Relaxed structures from a DFT study of these cases:
- (2,4-dimethylpentadienyl)(ethylcyclopentadienyl)ruthenium adsorbed on a full inhibitor layer of butanal (bound by butanal → C4H7O* + ½ H2; 5.6 per nm²) on bare TiN(100)
- the reaction [C4H7O]* + Ru(EtCp)(dmpd) → dmpd* + [C4H7O]Ru(EtCp)* (Ru(EtCp)(dmpd) = (2,4-dimethylpentadienyl)(ethylcyclopentadienyl)ruthenium) at a full inhibitor layer of butanal (bound by butanal → C4H7O* + ½ H2; 5.6 per nm²) on bare TiN(100)
- the reaction Ru(EtCp)(dmpd) → Ru(dmpd)* + EtCp* (Ru(EtCp)(dmpd) = (2,4-dimethylpentadienyl)(ethylcyclopentadienyl)ruthenium) at a full inhibitor layer of butanal (bound by butanal → C4H7O* + ½ H2; 5.6 per nm²) on bare TiN(100)
- the reaction Ru(EtCp)(dmpd) → Ru(EtCp)* + dmpd* (Ru(EtCp)(dmpd) = (2,4-dimethylpentadienyl)(ethylcyclopentadienyl)ruthenium) at a full inhibitor layer of butanal (bound by butanal → C4H7O* + ½ H2; 5.6 per nm²) on bare TiN(100)
- (2,4-dimethylpentadienyl)(ethylcyclopentadienyl)ruthenium adsorbed on a full inhibitor layer of butanal (bound by butanal → C4H7O* + ½ H2; 5.6 per nm²), less one molecule per cell, on bare TiN(100)
- the reaction [C4H7O]* + Ru(EtCp)(dmpd) → dmpd* + [C4H7O]Ru(EtCp)* (Ru(EtCp)(dmpd) = (2,4-dimethylpentadienyl)(ethylcyclopentadienyl)ruthenium) at a full inhibitor layer of butanal (bound by butanal → C4H7O* + ½ H2; 5.6 per nm²), less one molecule per cell, on bare TiN(100)
- the reaction Ru(EtCp)(dmpd) → Ru(EtCp)* + dmpd* (Ru(EtCp)(dmpd) = (2,4-dimethylpentadienyl)(ethylcyclopentadienyl)ruthenium) at a full inhibitor layer of butanal (bound by butanal → C4H7O* + ½ H2; 5.6 per nm²), less one molecule per cell, on bare TiN(100)
- the reaction Ru(EtCp)(dmpd) → Ru(dmpd)* + EtCp* (Ru(EtCp)(dmpd) = (2,4-dimethylpentadienyl)(ethylcyclopentadienyl)ruthenium) at a full inhibitor layer of butanal (bound by butanal → C4H7O* + ½ H2; 5.6 per nm²), less one molecule per cell, on bare TiN(100)

They can include metastable forms and reference structures, such as a clean host or a free molecule. Learned potentials proposed many of the starting structures, and made any amorphous part.

A slab (C50H83N80O9RuTi80), relaxed in r2SCAN+rVV10 with the first 80 atoms held:
303
Lattice="13.3585 0 0 0 13.3585 0 0 0 32.5" pbc="T T F"
N 0 0 6
N 6.679 0 6
Ti 4.676 0.668 6
Ti 11.355 0.668 6
N 2.672 1.336 6
N 9.351 1.336 6
Ti 0.668 2.004 6
Ti 7.347 2.004 6
N 5.343 2.672 6
N 12.023 2.672 6
Ti 3.34 3.34 6
Ti 10.019 3.34 6
N 1.336 4.008 6
N 8.015 4.008 6
Ti 6.011 4.676 6
Ti 12.691 4.676 6
N 4.008 5.343 6
N 10.687 5.343 6
Ti 2.004 6.011 6
Ti 8.683 6.011 6
N 0 6.679 6
N 6.679 6.679 6
Ti 4.676 7.347 6
Ti 11.355 7.347 6
N 2.672 8.015 6
N 9.351 8.015 6
Ti 0.668 8.683 6
Ti 7.347 8.683 6
N 5.343 9.351 6
N 12.023 9.351 6
Ti 3.34 10.019 6
Ti 10.019 10.019 6
N 1.336 10.687 6
N 8.015 10.687 6
Ti 6.011 11.355 6
Ti 12.691 11.355 6
N 4.008 12.023 6
N 10.687 12.023 6
Ti 2.004 12.691 6
Ti 8.683 12.691 6
Ti 0 0 8.112
Ti 6.679 0 8.112
N 4.676 0.668 8.112
N 11.355 0.668 8.112
Ti 2.672 1.336 8.112
Ti 9.351 1.336 8.112
N 0.668 2.004 8.112
N 7.347 2.004 8.112
Ti 5.343 2.672 8.112
Ti 12.023 2.672 8.112
N 3.34 3.34 8.112
N 10.019 3.34 8.112
Ti 1.336 4.008 8.112
Ti 8.015 4.008 8.112
N 6.011 4.676 8.112
N 12.691 4.676 8.112
Ti 4.008 5.343 8.112
Ti 10.687 5.343 8.112
N 2.004 6.011 8.112
N 8.683 6.011 8.112
Ti 0 6.679 8.112
Ti 6.679 6.679 8.112
N 4.676 7.347 8.112
N 11.355 7.347 8.112
Ti 2.672 8.015 8.112
Ti 9.351 8.015 8.112
N 0.668 8.683 8.112
N 7.347 8.683 8.112
Ti 5.343 9.351 8.112
Ti 12.023 9.351 8.112
N 3.34 10.019 8.112
N 10.019 10.019 8.112
Ti 1.336 10.687 8.112
Ti 8.015 10.687 8.112
N 6.011 11.355 8.112
N 12.691 11.355 8.112
Ti 4.008 12.023 8.112
Ti 10.687 12.023 8.112
N 2.004 12.691 8.112
N 8.683 12.691 8.112
Ti 4.671 0.648 10.22
Ti 11.365 0.667 10.224
N 2.674 1.336 10.224
N 9.351 1.333 10.247
Ti 0.66 1.966 10.211
Ti 7.349 2.024 10.214
N 5.343 2.665 10.242
N 12.021 2.676 10.231
Ti 3.361 3.355 10.197
Ti 10.004 3.352 10.216
N 1.329 4.007 10.231
Ti 6.014 4.672 10.24
Ti 12.661 4.699 10.212
Ti 2.032 6.027 10.233
Ti 8.71 6.003 10.233
N 0.003 6.682 10.242
Ti 4.672 7.343 10.232
Ti 11.344 7.36 10.236
Ti 0.65 8.682 10.233
Ti 7.352 8.705 10.237
Ti 3.367 10.019 10.229
Ti 10.028 10 10.228
N 1.339 10.68 10.238
Ti 6.004 11.331 10.219
Ti 12.686 11.364 10.227
N 10.683 12.02 10.239
Ti 1.998 12.685 10.222
Ti 8.678 12.673 10.221
N 6.679 13.355 10.235
N 8.012 4.012 10.268
N 4.016 5.345 10.262
N 10.69 5.35 10.27
N 6.69 6.682 10.27
N 2.67 8.023 10.254
N 9.346 8.014 10.274
N 5.348 9.34 10.276
N 12.024 9.354 10.272
N 8.018 10.687 10.271
N 4.007 12.022 10.262
N -0.001 13.351 10.264
Ti 6.673 0.005 12.209
Ti 2.667 1.327 12.202
Ti 12.038 2.668 12.213
Ti 1.345 4.016 12.2
Ti 0.016 6.678 12.248
Ti 1.326 10.697 12.218
Ti 10.695 12.042 12.224
N 4.674 0.675 12.325
N 11.348 0.68 12.343
Ti 9.337 1.333 12.306
N 0.672 2.011 12.314
N 7.323 1.98 12.29
Ti 5.327 2.674 12.301
N 3.31 3.318 12.26
N 10.046 3.337 12.272
N 6.037 4.672 12.336
N 12.716 4.665 12.327
N 8.684 5.988 12.296
Ti 6.677 6.665 12.294
N 4.68 7.313 12.304
N 11.367 7.352 12.32
Ti 2.679 7.993 12.329
N 0.68 8.692 12.345
N 7.327 8.693 12.301
N 3.325 10.04 12.272
N 10.03 10.038 12.315
N 6.006 11.362 12.32
N 12.696 11.371 12.324
N 2.001 12.695 12.324
N 8.686 12.708 12.319
Ti 8.016 3.988 12.442
Ti 3.991 5.33 12.442
N 2.003 6 12.365
Ti 9.373 8.024 12.47
Ti 5.348 9.349 12.471
Ti 8.013 10.705 12.535
Ti 4.01 12.04 12.528
Ti -0.001 0.013 12.562
Ti 10.698 5.333 12.552
Ti 12.033 9.357 12.574
O 4.075 4.936 14.344
O 9.128 8.008 14.317
O 4.955 9.172 14.35
O 13.339 0.112 14.416
O 8.197 3.588 14.356
O 10.748 5.312 14.369
O 12.002 9.407 14.407
O 7.925 10.829 14.376
O 3.936 12.088 14.386
H -0.001 7.159 14.486
H 1.172 2.428 14.676
C 9.086 2.69 14.721
C 3.701 9.04 14.726
H 7.892 0.942 14.768
C 8.9 1.341 14.834
H 3.52 2.361 14.808
C 4.878 3.976 14.769
H 7.831 5.75 14.835
C 4.557 2.667 14.939
H 10.083 3.089 14.936
H 3.52 6.93 14.878
C 3.001 7.883 14.912
H 3.177 9.979 14.909
H 5.899 4.279 15.014
H 1.17 5.899 15.025
C 8.039 7.833 15.05
H 6.21 11.705 15.1
H 9.825 12.795 15.109
H 10.938 0.797 15.174
C 7.388 6.664 15.225
H 2.403 13.193 15.199
H 5.443 0.75 15.347
C 0.674 6.835 15.296
H 10.421 10.313 15.346
C 7.173 11.272 15.384
C 3.142 12.415 15.407
C 9.941 0.466 15.474
C 0.054 0.879 15.502
H 1.216 8.915 15.499
C 11.385 9.824 15.513
C 0.689 2.061 15.579
C 10.817 5.702 15.638
C 1.68 7.932 15.638
H 7.679 8.732 15.552
C 5.443 1.77 15.749
H 6.466 2.149 15.706
H 10.551 6.747 15.806
H 5.39 6.173 15.884
H 0.004 6.632 16.132
C 6.339 6.533 16.288
H 12.92 0.449 16.375
H 11.472 3.87 16.418
H 0.454 3.908 16.599
C 11.205 4.902 16.639
C 3.19 11.829 16.612
H 6.128 7.522 16.709
H 1.887 7.847 16.713
C 11.88 9.642 16.745
C 7.535 11.143 16.667
C 0.842 2.901 16.804
H 12.829 9.124 16.849
H 3.93 11.051 16.785
H 7.152 4.629 16.949
H 8.478 10.647 16.881
C 9.832 0.472 16.999
H 1.916 3.049 16.982
C 4.973 1.745 17.205
H 2.379 5.443 17.205
H 8.832 0.168 17.314
H 3.932 1.418 17.263
H 10.016 1.477 17.387
C 6.826 5.579 17.382
H 1.572 12.954 17.387
H 5.827 12.123 17.469
H 10.552 13.144 17.452
H 5.041 2.745 17.639
H 10.294 10.648 17.739
C 2.231 12.144 17.712
H 5.576 1.061 17.806
C 6.691 11.556 17.825
H 12.476 2.181 17.912
H 7.689 6.006 17.9
H 1.579 11.276 17.876
H 3.737 7.653 18
H 5.574 9.705 18.044
C 11.213 10.115 17.994
C 0.185 2.361 18.065
H 6.044 5.369 18.113
C 11.319 5.364 18.052
C 2.957 5.548 18.11
H 11.03 6.42 18.106
H 12.428 11.897 18.273
H 0.636 1.416 18.381
H 12.371 5.316 18.368
C 3.671 6.717 18.538
H 7.257 12.226 18.485
H 0.678 8.221 18.608
H 10.916 9.253 18.607
C 6.223 10.35 18.643
H 9.42 4.569 18.741
C 12.112 11.018 18.84
H 0.287 3.077 18.881
H 3.487 0.062 18.951
H 10.789 3.492 19.019
C 10.474 4.538 19.023
H 7.073 9.743 18.966
C 2.898 12.507 19.039
H 2.771 3.54 19.073
C 3.188 4.536 19.084
H 13.011 10.481 19.149
H 3.571 11.712 19.367
C 0.569 7.636 19.52
H 2.345 9.633 19.524
H 5.674 10.661 19.536
H 12.938 7.215 19.635
H 11.596 11.356 19.741
C 4.354 6.418 19.76
H 2.151 12.654 19.823
H 10.57 4.909 20.046
Ru 2.155 6.256 20.033
H 6.29 7.236 19.978
C 4.046 5.061 20.091
H 4.992 8.363 20.287
C 5.308 7.332 20.461
H 12.865 5.634 20.553
C 1.304 8.132 20.639
C 2.039 9.441 20.554
C 0.445 5.251 20.927
H 1.389 10.268 20.856
H 0.457 4.167 21.02
H 4.397 4.523 20.959
H 2.927 9.459 21.189
C 1.49 7.333 21.808
C 1.182 5.944 21.934
C 5.45 7.07 21.954
H 5.837 6.068 22.148
H 6.139 7.783 22.41
H 4.483 7.157 22.452
H 2.137 7.751 22.575
H 2.014 4.167 22.797
C 1.785 5.192 23.09
H 2.7 5.661 23.455
H 1.073 5.141 23.92
